Relaxed structures: CuSiAsS

In CuSiAsS, every S atom was replaced by O, Se or Te. Each began in the structure of CuSiAsS, and the atoms and the lattice relaxed within its symmetry.

CuSiAsS (R3m), relaxed in LDA (SIESTA):
{"group": "R3m", "cell": {"a": 3.744, "c": 18.251}, "sites": [["As", "3a", 0, 0, 0.8726], ["Cu", "3a", 0, 0, 0.0033], ["S", "3a", 0, 0, 0.3671], ["Si", "3a", 0, 0, 0.4829]]}

CuSiAsO (R3m), unstable to distortion according to a learned potential, relaxed in PBEsol (our DFT code):
{"group": "R3m", "cell": {"a": 3.593, "c": 16.846}, "sites": [["As", "3a", 0, 0, 0.1299], ["Cu", "3a", 0, 0, 0.9921], ["O", "3a", 0, 0, 0.6247], ["Si", "3a", 0, 0, 0.5275]]}

CuSiAsO (R3m), unstable to distortion according to a learned potential, relaxed in HSE06 (our DFT code):
{"group": "R3m", "cell": {"a": 3.622, "c": 17.282}, "sites": [["As", "3a", 0, 0, 0.1319], ["Cu", "3a", 0, 0, 0.9958], ["O", "3a", 0, 0, 0.6197], ["Si", "3a", 0, 0, 0.5266]]}

CuSiAsTe (R3m), relaxed in HSE06 (our DFT code):
{"group": "R3m", "cell": {"a": 4.026, "c": 20.074}, "sites": [["As", "3a", 0, 0, 0.8728], ["Cu", "3a", 0, 0, 0.9907], ["Si", "3a", 0, 0, 0.4928], ["Te", "3a", 0, 0, 0.3696]]}

CuSiAsTe (R3m), relaxed in LDA (SIESTA):
{"group": "R3m", "cell": {"a": 4.016, "c": 19.707}, "sites": [["As", "3a", 0, 0, 0.8733], ["Cu", "3a", 0, 0, 0.9911], ["Si", "3a", 0, 0, 0.4945], ["Te", "3a", 0, 0, 0.367]]}

CuSiAsSe (R3m), held on the lattice of CuSiAsS, relaxed in r2SCAN (our DFT code):
{"group": "R3m", "cell": {"a": 3.774, "c": 18.501}, "sites": [["As", "3a", 0, 0, 0.873], ["Cu", "3a", 0, 0, 0.9965], ["Se", "3a", 0, 0, 0.3685], ["Si", "3a", 0, 0, 0.4879]]}

CuSiAsSe (R3m), held on the lattice of CuSiAsS, relaxed in PBEsol (our DFT code):
{"group": "R3m", "cell": {"a": 3.759, "c": 18.341}, "sites": [["As", "3a", 0, 0, 0.1265], ["Cu", "3a", 0, 0, 0.0023], ["Se", "3a", 0, 0, 0.6332], ["Si", "3a", 0, 0, 0.5122]]}

CuSiAsSe (R3m), held on the lattice of CuSiAsS, relaxed in HSE06 (our DFT code):
{"group": "R3m", "cell": {"a": 3.786, "c": 18.641}, "sites": [["As", "3a", 0, 0, 0.8724], ["Cu", "3a", 0, 0, 0.9964], ["Se", "3a", 0, 0, 0.3695], ["Si", "3a", 0, 0, 0.4876]]}
